Relaxed structures from a DFT study of a free-standing (110) film of 10 cation layers cut from zinc blende (F-43m) AlN; indexed on a 4.4 × 4.4 × 4.4 Å cell, 2×2 cell, with 3 H2O taken up on each face per 54 Å² cell

They can include metastable forms, forms that only their symmetry keeps from distorting, and reference structures, such as a clean host or a free molecule. Many lattices were held, and may come from another functional. Learned potentials proposed many of the starting structures, and made any amorphous part.

A film (40 Al, 12 H, 40 N and 6 O atoms), relaxed in r2SCAN+rVV10:
98
Lattice="6.1694 0 0 0 8.7248 0 0 0 32.6" pbc="T T F"
H 2.708 0.511 6.994
H 5.297 0.524 7.07
H 0.696 1.054 7.201
N 6.072 0.68 7.694
H 3.652 1.639 7.717
H 4.617 6.015 7.746
N 2.908 0.967 7.876
N 4.606 5.155 8.272
H 1.563 2.818 8.491
N 1.524 3.489 9.273
Al 3.278 4.395 9.303
Al 5.934 4.375 9.291
Al 6.159 8.688 9.325
Al 3.051 8.714 9.39
O 1.536 7.703 9.563
O 4.598 7.794 9.592
O 4.596 3.198 9.687
Al 1.533 2.228 10.84
N 0.028 1.082 10.871
N 3.047 1.095 10.911
N 3.069 5.462 10.878
N 6.156 5.458 10.871
Al 1.528 6.504 10.925
Al 4.613 6.522 10.87
Al 4.624 2.091 11.009
N 1.532 3.28 12.409
Al 3.081 4.36 12.429
Al 6.155 4.364 12.432
N 4.619 7.628 12.433
Al 0.006 8.711 12.432
N 4.621 3.261 12.488
N 1.534 7.611 12.455
Al 3.064 8.71 12.452
N 3.073 1.085 13.988
N 6.163 1.083 13.975
Al 1.533 2.181 13.963
Al 4.619 2.173 14.013
N 3.079 5.446 13.976
N 6.159 5.446 13.985
Al 1.534 6.531 13.995
Al 4.619 6.542 13.978
N 1.533 3.266 15.516
N 4.619 3.266 15.544
Al 3.078 4.355 15.516
Al 6.16 4.358 15.532
N 1.534 7.627 15.532
N 4.619 7.63 15.525
Al 3.074 8.719 15.531
Al 6.163 8.718 15.521
N 3.076 1.086 17.073
N 6.161 1.083 17.063
Al 1.532 2.176 17.065
Al 4.621 2.174 17.077
N 3.075 5.447 17.05
N 6.161 5.448 17.081
Al 1.535 6.537 17.074
Al 4.617 6.538 17.068
N 1.531 3.266 18.615
N 4.621 3.268 18.616
Al 3.076 4.356 18.582
Al 6.161 4.364 18.634
N 1.536 7.628 18.617
N 4.616 7.628 18.613
Al 3.075 8.724 18.619
Al 6.162 8.712 18.601
N 6.161 1.068 20.141
Al 4.631 2.168 20.15
N 3.074 5.443 20.108
N 3.076 1.086 20.165
Al 1.52 2.169 20.161
N 6.163 5.463 20.188
Al 1.54 6.547 20.168
Al 4.614 6.543 20.164
Al 3.072 4.275 21.588
N 1.498 3.266 21.723
N 4.649 3.279 21.689
N 1.539 7.642 21.728
N 4.626 7.645 21.716
Al 3.082 8.705 21.728
Al 6.167 8.687 21.671
Al 6.162 4.412 21.757
O 3.099 5.383 22.91
O 6.159 1.161 23.033
O 3.098 1.252 23.005
Al 4.644 2.172 23.21
Al 1.537 2.147 23.268
N 0.002 5.672 23.324
Al 1.762 6.56 23.307
Al 4.418 6.578 23.293
H 6.133 5.002 24.106
N 3.092 7.339 24.326
N 4.79 3.148 24.725
N 1.626 2.867 24.899
H 4.047 3.821 24.887
H 3.081 8.199 24.851
H 0.833 3.241 25.392
H 2.4 2.708 25.523
H 4.993 2.691 25.606

A film (40 Al, 12 H, 40 N and 6 O atoms), relaxed in r2SCAN+rVV10:
98
Lattice="6.1694 0 0 0 8.7248 0 0 0 32.6" pbc="T T F"
H 3.471 4.888 6.993
H 0.878 4.897 7.07
H 5.482 5.432 7.208
H 1.562 1.658 7.743
N 0.107 5.055 7.698
H 2.524 6.012 7.718
N 3.27 5.341 7.876
N 1.573 0.799 8.271
H 4.613 7.19 8.493
Al 0.244 0.022 9.291
Al 2.899 0.041 9.306
Al 0.02 4.335 9.328
N 4.653 7.86 9.275
Al 3.126 4.36 9.388
O 4.641 3.35 9.563
O 1.58 3.44 9.592
O 1.58 7.57 9.69
Al 4.644 6.599 10.841
N 0.021 1.105 10.87
N 3.108 1.109 10.882
Al 1.564 2.169 10.871
Al 4.649 2.151 10.925
N 3.13 5.466 10.91
N 6.149 5.453 10.874
Al 1.554 6.462 11.011
Al 0.022 0.01 12.43
Al 3.096 0.007 12.434
N 1.557 3.275 12.435
Al 0.001 4.357 12.438
Al 3.113 4.356 12.449
N 4.645 7.651 12.41
N 4.643 3.257 12.455
N 1.556 7.632 12.49
N 0.017 1.092 13.981
N 3.097 1.092 13.985
Al 1.556 2.188 13.981
Al 4.643 2.177 13.995
N 0.012 5.455 13.983
N 3.103 5.456 13.983
Al 1.557 6.545 14.017
Al 4.643 6.553 13.965
Al 0.016 0.002 15.525
Al 3.097 0.004 15.53
N 1.556 3.276 15.529
N 4.642 3.273 15.532
Al 0.012 4.366 15.533
Al 3.101 4.364 15.521
N 1.556 7.637 15.549
N 4.642 7.637 15.517
N 0.013 1.092 17.067
N 3.098 1.095 17.074
Al 1.553 2.184 17.074
Al 4.642 2.183 17.073
N 0.013 5.456 17.083
N 3.098 5.456 17.055
Al 1.557 6.546 17.085
Al 4.639 6.548 17.067
Al 3.096 0.008 18.622
N 1.551 3.274 18.622
N 4.642 3.275 18.614
Al 0.012 4.372 18.637
Al 3.097 4.364 18.587
N 1.556 7.637 18.625
N 4.636 7.636 18.614
Al 0.012 8.721 18.605
N 0.01 1.076 20.146
N 3.093 5.452 20.112
N 3.095 1.094 20.168
Al 1.538 2.177 20.166
Al 4.65 2.177 20.151
N 0.013 5.471 20.192
Al 1.559 6.555 20.174
Al 4.633 6.552 20.166
Al 3.089 4.282 21.592
N 1.515 3.273 21.729
N 4.666 3.286 21.69
N 1.556 7.65 21.734
N 4.643 7.653 21.719
Al 0.015 8.695 21.676
Al 3.1 8.713 21.731
Al 0.01 4.42 21.761
O 3.116 5.39 22.914
O 0.005 1.17 23.038
O 3.114 1.26 23.01
Al 4.66 2.18 23.212
Al 1.553 2.155 23.275
N 0.019 5.68 23.327
Al 1.779 6.567 23.313
Al 4.435 6.586 23.297
H 6.148 5.009 24.109
N 3.109 7.344 24.332
N 4.801 3.163 24.724
N 1.638 2.872 24.907
H 4.056 3.834 24.879
H 3.098 8.203 24.859
H 0.844 3.25 25.397
H 2.41 2.717 25.534
H 5.001 2.71 25.607

A film (40 Al, 12 H, 40 N and 6 O atoms), relaxed in r2SCAN+rVV10:
98
Lattice="6.1694 0 0 0 8.7248 0 0 0 32.4" pbc="T T F"
H 3.453 4.881 6.995
H 0.864 4.899 7.077
H 5.465 5.428 7.212
H 1.548 1.662 7.748
N 0.091 5.056 7.703
H 2.512 6.011 7.719
N 3.255 5.338 7.877
N 1.559 0.804 8.275
H 4.6 7.193 8.495
Al 0.229 0.026 9.295
Al 2.885 0.044 9.309
Al 0.004 4.336 9.333
N 4.639 7.863 9.278
Al 3.112 4.361 9.393
O 1.565 3.442 9.597
O 4.626 3.351 9.569
O 1.566 7.573 9.693
Al 4.629 6.602 10.844
N 0.006 1.108 10.875
N 3.093 1.111 10.885
Al 1.55 2.171 10.876
Al 4.634 2.153 10.931
N 3.116 5.469 10.913
N 6.134 5.456 10.878
Al 1.539 6.465 11.014
Al 0.007 0.012 12.434
Al 3.081 0.009 12.436
N 1.542 3.278 12.438
Al 6.156 4.36 12.441
N 4.63 7.653 12.413
N 4.628 3.26 12.46
Al 3.098 4.359 12.453
N 1.541 7.634 12.494
N 0.002 1.094 13.985
N 3.083 1.095 13.985
Al 1.542 2.191 13.983
Al 4.628 2.179 14
N 3.088 5.459 13.988
N 6.167 5.457 13.985
Al 1.543 6.547 14.02
Al 4.628 6.555 13.968
Al 0.002 0.004 15.528
Al 3.084 0.006 15.528
N 1.542 3.279 15.53
N 4.628 3.276 15.537
Al 3.087 4.366 15.528
Al 6.168 4.369 15.536
N 4.627 7.639 15.521
N 1.543 7.639 15.552
N 0 1.093 17.071
N 3.085 1.099 17.068
Al 1.54 2.189 17.073
Al 4.63 2.187 17.079
N 0 5.459 17.083
N 3.085 5.457 17.064
Al 1.544 6.546 17.087
Al 4.626 6.549 17.07
Al 3.084 0.011 18.607
N 1.537 3.281 18.617
N 4.634 3.28 18.622
Al 0 4.379 18.642
Al 3.086 4.364 18.598
N 1.546 7.636 18.63
N 4.623 7.636 18.619
Al 0 8.722 18.608
N 0 1.074 20.15
N 3.085 1.124 20.132
N 3.086 5.441 20.136
Al 1.519 2.193 20.16
Al 4.65 2.192 20.164
N 0 5.461 20.197
Al 1.547 6.541 20.174
Al 4.626 6.542 20.168
Al 3.092 0.023 21.643
Al 3.082 4.265 21.62
N 1.508 3.265 21.727
N 4.651 3.264 21.735
N 1.582 7.668 21.725
N 4.605 7.671 21.721
Al 0.011 8.685 21.679
Al 6.168 4.437 21.841
O 3.1 5.397 22.947
O 0.02 1.139 23.039
O 3.099 1.185 23.018
Al 1.672 6.494 23.226
Al 4.523 6.499 23.222
Al 1.55 2.146 23.259
Al 4.654 2.135 23.259
N 0.011 5.684 23.279
N 3.098 7.317 24.417
H 3.099 8.317 24.606
N 1.701 2.844 24.897
N 4.778 2.767 24.931
H 4.486 3.709 25.15
H 1.248 3.709 25.152
H 3.099 6.863 25.33
H 5.658 2.592 25.405
H 2.582 2.743 25.389
